Relaxed point defects in AgGa5S8 (P-42m)

Each is one defect in a periodic cell, named by the atoms that it adds and removes. Nearby atoms may have rearranged, and its site needn't be the most stable one. Unless it was free, the lattice is the bulk crystal's, which may come from another functional.

Ag in place of one S atom (Ag5Ga20S31, charge -3), relaxed in r2SCAN+rVV10:
56
Lattice="10.3591 0 0 0 10.3591 0 0 0 11.1339" pbc="T T T"
S 6.64 1.395 1.476
S 3.84 3.836 1.504
S 1.401 6.615 1.494
S 1.317 1.343 1.603
S 8.973 3.872 1.58
S 6.565 6.597 1.623
S 3.833 9.033 1.604
S 9.021 9.007 1.587
Ga 7.801 0.039 2.841
Ga 5.234 2.59 2.782
Ga 2.607 5.22 2.782
Ga 2.67 0.1 2.912
Ga 0.053 2.706 2.87
Ga 7.8 5.232 2.922
Ga 0.078 7.813 2.859
Ga 5.198 7.829 2.914
S 4.047 1.326 4.239
S 1.231 4.128 4.211
S 9.132 1.305 4.31
S 6.412 3.967 4.295
S 3.943 6.44 4.286
S 9.158 6.488 4.335
S 6.441 9.199 4.343
S 1.282 9.183 4.365
Ga 2.294 2.402 5.598
Ga 7.769 2.648 5.611
Ga 2.643 7.804 5.627
Ga 7.79 7.825 5.602
Ag 0.773 0.679 6.426
S 3.88 3.891 6.734
S 6.435 1.225 6.824
S 9.092 4.002 6.798
S 1.245 6.437 6.824
S 6.428 6.405 6.751
S 4.051 9.07 6.824
S 9.139 9.148 6.933
Ga 0.033 2.283 8.16
Ga 5.042 2.554 8.212
Ga 2.596 5.087 8.238
Ga 7.745 5.135 8.195
Ga 5.2 7.723 8.214
Ga 2.296 10.257 8.168
Ga 7.74 0.058 8.411
Ga 0.024 7.71 8.395
S 3.715 1.297 9.481
S 1.323 3.771 9.489
S 6.479 3.776 9.464
S 3.837 6.491 9.505
S 8.892 6.504 9.571
S 6.538 8.92 9.575
S 8.791 1.45 9.778
S 1.446 8.715 9.768
Ag 0.012 10.312 10.963
Ag 5.151 0.048 11.073
Ag 0.06 5.148 11.086
Ag 5.286 5.207 11.109

Ag in place of one S atom (Ag5Ga20S31, charge -2, atomic moments summing to 0.7 μB), loosely relaxed in r2SCAN+rVV10:
56
Lattice="10.3591 0 0 0 10.3591 0 0 0 11.1339" pbc="T T T"
S 6.655 1.394 1.482
S 3.853 3.845 1.507
S 1.401 6.614 1.518
S 1.337 1.351 1.586
S 8.993 3.86 1.589
S 6.579 6.586 1.615
S 3.84 9.003 1.572
S 9.02 8.997 1.603
Ga 5.256 2.609 2.771
Ga 2.619 5.214 2.799
Ga 7.802 0.032 2.855
Ga 2.68 0.073 2.866
Ga 0.07 2.693 2.873
Ga 7.805 5.22 2.916
Ga 0.055 7.788 2.872
Ga 5.209 7.82 2.899
S 4.099 1.274 4.192
S 1.279 4.069 4.241
S 9.15 1.299 4.332
S 6.423 3.969 4.311
S 3.959 6.444 4.297
S 1.286 9.167 4.337
S 9.168 6.456 4.353
S 6.443 9.19 4.35
Ga 2.422 2.346 5.527
Ga 7.771 2.641 5.621
Ga 2.624 7.782 5.608
Ga 7.793 7.811 5.591
Ag 0.719 0.777 6.391
S 3.888 3.883 6.712
S 6.423 1.218 6.822
S 1.22 6.413 6.801
S 6.414 6.425 6.762
S 3.927 9.138 6.842
S 9.13 3.926 6.858
S 9.139 9.153 6.922
Ga 2.279 0.061 8.226
Ga 5.071 2.583 8.201
Ga 2.574 5.064 8.207
Ga 7.762 5.149 8.204
Ga 5.126 7.748 8.205
Ga 0.013 2.233 8.307
Ga 7.713 0.037 8.402
Ga 0.029 7.711 8.356
S 3.731 1.349 9.503
S 1.323 3.757 9.507
S 6.485 3.799 9.469
S 3.783 6.482 9.487
S 8.913 6.532 9.567
S 6.502 8.905 9.557
S 1.434 8.813 9.689
S 8.743 1.425 9.808
Ag 10.356 10.318 11.003
Ag 5.176 0.046 11.077
Ag 0.052 5.163 11.089
Ag 5.267 5.234 11.091

Ag in place of one Ga atom (Ag5Ga19S32, charge -2), relaxed in r2SCAN+rVV10:
56
Lattice="10.3591 0 0 0 10.3591 0 0 0 11.1339" pbc="T T T"
S 6.604 1.38 1.524
S 8.929 3.803 1.527
S 1.373 6.605 1.523
S 3.793 8.932 1.523
S 1.348 1.358 1.573
S 3.82 3.828 1.575
S 6.55 6.559 1.601
S 8.98 8.982 1.602
Ga 2.657 0.022 2.842
Ga 5.156 2.519 2.842
Ga 0.019 2.666 2.849
Ga 2.51 5.157 2.847
Ga 7.766 0.018 2.872
Ga 7.76 5.158 2.872
Ga 0.022 7.773 2.874
Ga 5.152 7.768 2.872
S 4.074 1.103 4.21
S 1.095 4.082 4.232
S 9.13 1.254 4.305
S 6.392 3.934 4.32
S 3.925 6.401 4.307
S 9.12 6.414 4.32
S 1.239 9.146 4.32
S 6.398 9.135 4.332
Ag 2.589 2.575 5.543
Ga 7.765 2.589 5.565
Ga 2.586 7.77 5.558
Ga 7.763 7.771 5.556
S 6.403 1.247 6.823
S 9.141 3.92 6.82
S 1.257 6.397 6.818
S 6.418 6.41 6.804
S 3.925 9.129 6.823
S 9.123 9.116 6.803
S 1.115 1.101 6.91
S 4.069 4.058 6.907
Ga 2.521 0.02 8.29
Ga 7.774 0.02 8.258
Ga 0.019 2.503 8.285
Ga 5.156 2.656 8.287
Ga 2.669 5.154 8.284
Ga 7.78 5.157 8.255
Ga 0.019 7.755 8.254
Ga 5.157 7.764 8.258
S 1.37 3.802 9.545
S 8.972 6.564 9.54
S 6.572 8.965 9.52
S 3.812 1.366 9.571
S 8.917 1.387 9.62
S 6.623 3.786 9.596
S 3.789 6.615 9.614
S 1.392 8.909 9.596
Ag 0.013 5.161 11.125
Ag 5.211 5.172 11.099
Ag 0.008 10.323 11.098
Ag 5.215 10.319 11.129

Ga in place of one S atom (Ag4Ga21S31, charge +1), relaxed in r2SCAN+rVV10:
56
Lattice="10.3591 0 0 0 10.3591 0 0 0 11.1339" pbc="T T T"
Ag 5.11 5.052 0.043
S 8.787 3.901 1.496
S 3.918 8.759 1.462
S 6.512 1.356 1.578
Ga 1.847 1.849 1.623
S 3.595 3.615 1.62
S 1.34 6.521 1.579
S 6.501 6.495 1.557
S 9.057 9.073 1.593
Ga 10.242 2.779 2.721
Ga 2.752 10.193 2.655
Ga 7.768 0.032 2.894
Ga 5.19 2.514 2.945
Ga 7.708 5.211 2.907
Ga 5.221 7.705 2.907
Ga 0.014 7.773 2.889
Ga 2.497 5.198 2.953
S 1.294 9.163 4.247
S 3.921 1.178 4.329
S 9.151 1.311 4.254
S 3.944 6.368 4.345
S 9.114 6.426 4.322
S 6.409 9.131 4.331
S 1.156 3.99 4.387
S 6.35 3.96 4.356
Ga 2.542 2.567 5.552
Ga 7.773 2.596 5.558
Ga 2.589 7.785 5.559
Ga 7.776 7.785 5.595
S 1.207 1.206 6.817
S 6.423 1.221 6.805
S 3.919 3.918 6.801
S 9.125 3.956 6.817
S 1.228 6.43 6.818
S 6.409 6.405 6.805
S 3.961 9.125 6.812
S 9.16 9.153 6.8
Ga 7.788 0.005 8.269
Ga 5.176 2.585 8.255
Ga 10.349 2.586 8.261
Ga 2.599 5.182 8.264
Ga 7.768 5.191 8.275
Ga 0.003 7.78 8.277
Ga 5.18 7.757 8.272
Ga 2.595 10.356 8.26
S 6.589 8.963 9.539
S 3.792 1.378 9.573
S 8.968 1.418 9.601
S 1.371 3.793 9.562
S 6.547 3.793 9.551
S 3.802 6.541 9.58
S 8.957 6.598 9.566
S 1.425 8.968 9.579
Ag 10.324 5.161 11.102
Ag 5.198 10.308 11.098
Ag 0.018 10.351 11.108

Ga in place of one S atom (Ag4Ga21S31, charge +3), loosely relaxed in r2SCAN+rVV10:
56
Lattice="10.3591 0 0 0 10.3591 0 0 0 11.1339" pbc="T T T"
Ga 2.327 2.352 0.044
Ag 10.183 5.194 0.07
Ag 5.197 10.152 0.073
Ag 0.58 0.604 0.798
S 3.755 3.765 1.423
S 6.538 1.312 1.507
S 8.832 3.716 1.49
S 1.317 6.552 1.515
S 3.717 8.832 1.51
S 9.208 9.217 1.498
S 6.611 6.614 1.578
Ga 10.214 2.453 2.717
Ga 5.19 2.486 2.821
Ga 2.461 5.173 2.829
Ga 2.533 10.16 2.837
Ga 7.748 5.15 2.878
Ga 5.153 7.722 2.895
Ga 10.324 7.752 2.854
Ga 7.736 10.324 2.859
S 3.82 1.187 4.186
S 1.158 3.782 4.156
S 9.102 1.174 4.314
S 6.327 3.915 4.294
S 3.872 6.331 4.302
S 9.118 6.405 4.304
S 6.391 9.117 4.317
S 1.148 9.114 4.357
Ga 2.514 2.531 5.551
Ga 7.749 2.582 5.555
Ga 2.552 7.741 5.592
Ga 7.772 7.771 5.598
S 3.881 3.915 6.798
S 9.141 3.924 6.821
S 6.39 6.386 6.792
S 3.906 9.135 6.834
S 1.203 1.209 6.875
S 6.421 1.215 6.852
S 1.191 6.437 6.913
S 9.135 9.135 6.861
Ga 5.214 2.653 8.232
Ga 10.262 2.52 8.303
Ga 2.647 5.235 8.273
Ga 7.774 5.201 8.257
Ga 5.182 7.761 8.257
Ga 2.514 10.283 8.318
Ga 7.81 0.007 8.356
Ga 10.341 7.843 8.41
S 3.846 1.334 9.618
S 6.6 3.773 9.557
S 1.304 3.859 9.615
S 3.786 6.6 9.609
S 8.913 6.594 9.603
S 6.557 8.954 9.558
S 9.078 1.305 9.742
S 1.303 9.117 9.774
Ag 5.325 5.252 11.09

Ga in place of one S atom (Ag4Ga21S31, charge -1), loosely relaxed in r2SCAN+rVV10:
56
Lattice="10.3591 0 0 0 10.3591 0 0 0 11.1339" pbc="T T T"
Ag 10.298 5.144 0.021
Ag 5.142 10.277 0.026
Ag 5.067 5.028 0.115
Ga 1.685 1.66 0.912
S 6.521 6.523 1.544
S 6.521 1.377 1.587
S 3.594 3.602 1.622
S 8.938 3.827 1.618
S 1.369 6.532 1.593
S 3.821 8.937 1.642
S 9.128 9.137 1.601
Ga 2.527 0.179 2.747
Ga 0.18 2.517 2.723
Ga 7.795 0.067 2.902
Ga 5.155 2.523 2.943
Ga 2.514 5.158 2.945
Ga 7.748 5.181 2.851
Ga 5.191 7.748 2.86
Ga 0.062 7.808 2.905
S 9.122 1.265 4.34
S 6.356 3.981 4.328
S 3.966 6.369 4.326
S 9.117 6.44 4.296
S 6.427 9.134 4.313
S 4.002 1.218 4.434
S 1.205 4.001 4.432
S 1.243 9.133 4.367
Ga 7.75 2.597 5.524
Ga 2.6 7.765 5.533
Ga 2.622 2.628 5.557
Ga 7.782 7.79 5.554
S 1.25 1.246 6.811
S 6.406 1.241 6.808
S 3.974 3.968 6.841
S 9.096 3.97 6.793
S 1.242 6.399 6.789
S 6.42 6.427 6.805
S 3.964 9.107 6.819
S 9.142 9.141 6.808
Ga 7.762 0.011 8.238
Ga 10.35 2.608 8.226
Ga 0.001 7.743 8.229
Ga 2.599 0.006 8.258
Ga 5.196 2.589 8.272
Ga 2.613 5.213 8.253
Ga 7.761 5.187 8.271
Ga 5.19 7.763 8.282
S 8.927 1.441 9.527
S 1.344 3.86 9.511
S 1.411 8.928 9.514
S 3.797 1.394 9.578
S 6.537 3.829 9.576
S 3.822 6.548 9.592
S 8.965 6.582 9.554
S 6.565 8.999 9.552
Ag 0.011 0.007 10.97

Ga in place of one S atom (Ag4Ga21S31, charge -3), loosely relaxed in r2SCAN+rVV10:
56
Lattice="10.3591 0 0 0 10.3591 0 0 0 11.1339" pbc="T T T"
S 6.582 1.391 1.495
S 3.845 3.828 1.538
S 1.405 6.536 1.483
S 1.316 1.354 1.618
S 8.977 3.842 1.599
S 6.537 6.585 1.639
S 3.783 9.018 1.629
S 9.007 8.986 1.564
Ga 7.764 0.017 2.814
Ga 5.182 2.554 2.834
Ga 2.576 5.159 2.835
Ga 0.063 7.747 2.808
Ga 2.622 0.088 2.943
Ga 0.043 2.678 2.917
Ga 7.766 5.192 2.914
Ga 5.152 7.804 2.922
S 3.987 1.3 4.301
S 9.059 1.276 4.271
S 6.385 3.95 4.315
S 1.26 4.03 4.298
S 3.918 6.421 4.312
S 9.14 6.444 4.314
S 1.212 9.103 4.313
S 6.424 9.17 4.334
Ga 7.764 2.637 5.615
Ga 2.613 7.801 5.625
Ga 7.76 7.771 5.575
Ga 2.405 2.434 5.897
Ga 0.81 0.709 6.363
S 6.414 1.258 6.846
S 4.015 4.001 6.85
S 9.128 3.972 6.798
S 1.257 6.418 6.839
S 6.416 6.395 6.784
S 3.992 9.113 6.815
S 9.091 9.092 6.863
Ga 0.215 2.308 8.097
Ga 2.383 0.264 8.17
Ga 7.824 5.183 8.207
Ga 5.161 7.766 8.208
Ga 7.773 0.052 8.34
Ga 5.163 2.644 8.321
Ga 2.637 5.139 8.304
Ga 0.075 7.783 8.342
S 1.362 3.805 9.532
S 6.567 8.929 9.529
S 3.866 1.405 9.624
S 8.922 1.44 9.629
S 6.631 3.839 9.551
S 3.824 6.58 9.575
S 8.973 6.577 9.557
S 1.485 8.923 9.616
Ag 0.017 10.323 11.018
Ag 0.014 5.132 11.082
Ag 5.255 5.197 11.099
Ag 5.2 10.266 11.114

Ga in place of one S atom (Ag4Ga21S31, charge +2, atomic moments summing to 0.7 μB), loosely relaxed in r2SCAN+rVV10:
56
Lattice="10.3591 0 0 0 10.3591 0 0 0 11.1339" pbc="T T T"
Ag 10.19 5.14 0.064
Ag 5.203 10.151 0.072
Ag 0.589 0.601 0.834
S 6.529 1.324 1.533
S 3.736 3.746 1.454
S 1.313 6.534 1.533
S 9.175 9.18 1.511
S 8.912 3.703 1.607
S 6.577 6.617 1.576
S 3.667 8.941 1.564
Ga 10.325 2.407 2.839
Ga 5.168 2.485 2.848
Ga 2.38 10.339 2.787
Ga 2.451 5.158 2.855
Ga 7.731 5.155 2.872
Ga 10.315 7.745 2.859
Ga 5.124 7.77 2.868
Ga 7.747 10.332 2.87
S 3.795 1.201 4.214
S 1.152 3.885 4.283
S 6.319 3.915 4.305
S 3.885 6.353 4.276
S 9.095 6.403 4.312
S 1.14 9.108 4.349
S 6.37 9.134 4.315
S 9.062 1.173 4.375
Ga 2.538 2.588 5.561
Ga 7.721 2.571 5.574
Ga 2.551 7.739 5.557
Ga 7.751 7.781 5.575
S 1.218 1.228 6.841
S 3.932 3.937 6.796
S 9.127 3.909 6.835
S 6.388 6.387 6.78
S 3.915 9.122 6.801
S 9.126 9.122 6.843
S 6.413 1.198 6.869
S 1.21 6.401 6.87
Ga 5.25 2.659 8.221
Ga 5.181 7.758 8.244
Ga 10.284 2.509 8.302
Ga 2.664 5.226 8.257
Ga 7.772 5.204 8.254
Ga -0.001 7.803 8.345
Ga 2.519 10.277 8.267
Ga 7.824 10.343 8.361
S 3.907 1.307 9.532
S 1.341 3.842 9.587
S 6.599 3.798 9.568
S 3.783 6.607 9.592
S 8.958 6.56 9.583
S 6.558 8.934 9.561
S 9.085 1.296 9.736
S 1.291 9.09 9.677
Ga 2.389 2.253 11.098
Ag 5.268 5.237 11.113

Ga in place of one S atom (Ag4Ga21S31, charge -2, atomic moments summing to 0.6 μB), loosely relaxed in r2SCAN+rVV10:
56
Lattice="10.3591 0 0 0 10.3591 0 0 0 11.1339" pbc="T T T"
S 6.609 1.401 1.515
S 3.83 3.831 1.521
S 1.399 6.595 1.525
S 1.339 1.355 1.599
S 8.985 3.862 1.588
S 6.57 6.599 1.621
S 3.825 9.016 1.611
S 9.03 9.022 1.593
Ga 5.213 2.604 2.807
Ga 2.606 5.205 2.812
Ga 7.794 0.039 2.855
Ga 2.639 0.064 2.909
Ga 0.034 2.665 2.877
Ga 7.798 5.224 2.914
Ga 0.067 7.808 2.868
Ga 5.199 7.818 2.917
S 4.028 1.295 4.258
S 9.127 1.283 4.319
S 6.403 3.972 4.308
S 1.251 4.053 4.256
S 3.943 6.432 4.304
S 9.163 6.467 4.339
S 1.249 9.18 4.378
S 6.441 9.187 4.352
Ga 2.447 2.483 5.582
Ga 7.763 2.634 5.595
Ga 2.621 7.789 5.614
Ga 7.793 7.805 5.602
Ga 0.989 0.928 6.624
S 6.428 1.229 6.822
S 3.939 3.933 6.768
S 9.089 3.993 6.81
S 1.238 6.42 6.823
S 6.421 6.402 6.774
S 4.021 9.072 6.833
S 9.15 9.145 6.883
Ga 10.329 2.401 8.192
Ga 5.095 2.57 8.243
Ga 2.589 5.097 8.249
Ga 7.754 5.163 8.228
Ga 5.18 7.715 8.241
Ga 2.439 10.307 8.219
Ga 7.759 0.033 8.356
Ga 0.029 7.741 8.352
S 3.777 1.328 9.546
S 1.328 3.766 9.512
S 6.518 3.794 9.503
S 3.81 6.5 9.537
S 8.93 6.538 9.57
S 6.554 8.92 9.554
S 8.827 1.447 9.71
S 1.458 8.803 9.692
Ag 0.025 10.34 10.992
Ag 0.06 5.158 11.096
Ag 5.272 5.205 11.125
Ag 5.201 10.351 11.103

Ga in place of one Ag atom (Ag3Ga21S32, charge +2), relaxed in r2SCAN+rVV10:
56
Lattice="10.3591 0 0 0 10.3591 0 0 0 11.1339" pbc="T T T"
S 1.306 1.312 1.41
S 9.048 9.049 1.413
S 6.547 1.402 1.541
S 8.959 3.814 1.539
S 1.403 6.552 1.533
S 3.809 8.961 1.535
S 3.785 3.793 1.571
S 6.567 6.572 1.57
Ga 7.75 0.048 2.827
Ga 10.309 2.609 2.827
Ga 0.054 7.753 2.823
Ga 2.602 10.308 2.823
Ga 5.179 2.605 2.865
Ga 2.597 5.183 2.866
Ga 7.756 5.18 2.864
Ga 5.175 7.759 2.864
S 3.904 1.217 4.273
S 9.153 1.208 4.283
S 1.205 3.916 4.289
S 6.408 3.952 4.346
S 3.933 6.427 4.34
S 9.143 6.455 4.274
S 1.192 9.166 4.293
S 6.441 9.153 4.288
Ga 2.562 2.564 5.563
Ga 7.785 2.572 5.556
Ga 2.56 7.797 5.563
Ga 7.794 7.795 5.561
S 1.206 1.196 6.845
S 3.939 3.93 6.788
S 9.145 3.903 6.848
S 6.429 6.42 6.789
S 9.163 9.151 6.844
S 6.457 1.212 6.851
S 1.214 6.452 6.856
S 3.907 9.142 6.854
Ga 2.61 0.048 8.312
Ga 0.049 2.603 8.3
Ga 5.175 2.593 8.265
Ga 2.609 5.18 8.263
Ga 7.766 5.182 8.264
Ga 5.178 7.75 8.264
Ga 10.306 7.748 8.313
Ga 7.761 10.311 8.302
S 6.592 3.766 9.549
S 3.796 1.415 9.606
S 1.418 3.796 9.58
S 3.772 6.585 9.575
S 8.941 6.562 9.607
S 6.563 8.943 9.578
S 9.03 1.332 9.731
S 1.317 9.04 9.722
Ga 10.355 0.003 11.124
Ag 0.025 5.16 11.111
Ag 5.207 5.152 11.105
Ag 5.204 10.339 11.111

Ga in place of one Ag atom (Ag3Ga21S32, charge +1, atomic moments summing to 0.7 μB), relaxed in r2SCAN+rVV10:
56
Lattice="10.3591 0 0 0 10.3591 0 0 0 11.1339" pbc="T T T"
Ga 10.256 0.102 0.013
S 1.382 1.307 1.55
S 6.565 1.368 1.57
S 3.797 3.782 1.567
S 8.991 3.793 1.57
S 1.396 6.538 1.572
S 6.576 6.562 1.567
S 3.82 8.962 1.572
S 9.051 8.977 1.55
Ga 7.772 0.005 2.864
Ga 5.191 2.592 2.864
Ga 10.355 2.587 2.863
Ga 2.612 5.167 2.869
Ga 7.766 5.169 2.864
Ga 0.043 7.719 2.9
Ga 5.191 7.747 2.87
Ga 2.64 10.314 2.901
S 3.984 1.221 4.331
S 9.138 1.222 4.317
S 1.227 3.932 4.315
S 6.397 3.962 4.327
S 3.952 6.406 4.34
S 9.137 6.376 4.332
S 1.217 9.141 4.34
S 6.427 9.13 4.315
Ga 7.762 2.596 5.549
Ga 2.605 2.58 5.554
Ga 2.585 7.774 5.574
Ga 7.779 7.754 5.556
S 1.234 1.219 6.796
S 6.379 1.236 6.769
S 3.943 3.96 6.8
S 9.123 3.98 6.769
S 6.398 6.415 6.8
S 9.141 9.126 6.796
S 1.224 6.442 6.851
S 3.917 9.135 6.851
Ga 0.009 2.636 8.197
Ga 7.722 10.349 8.197
Ga 2.584 0.042 8.294
Ga 5.169 2.6 8.252
Ga 2.6 5.189 8.279
Ga 7.76 5.191 8.252
Ga 5.171 7.759 8.278
Ga 10.316 7.774 8.294
S 8.96 1.397 9.497
S 1.381 3.785 9.535
S 6.575 3.785 9.535
S 6.575 8.977 9.537
S 3.798 1.404 9.583
S 3.77 6.59 9.592
S 8.955 6.561 9.584
S 1.297 9.061 9.66
Ag 0.032 5.154 11.116
Ag 5.206 5.152 11.115
Ag 5.204 10.327 11.116
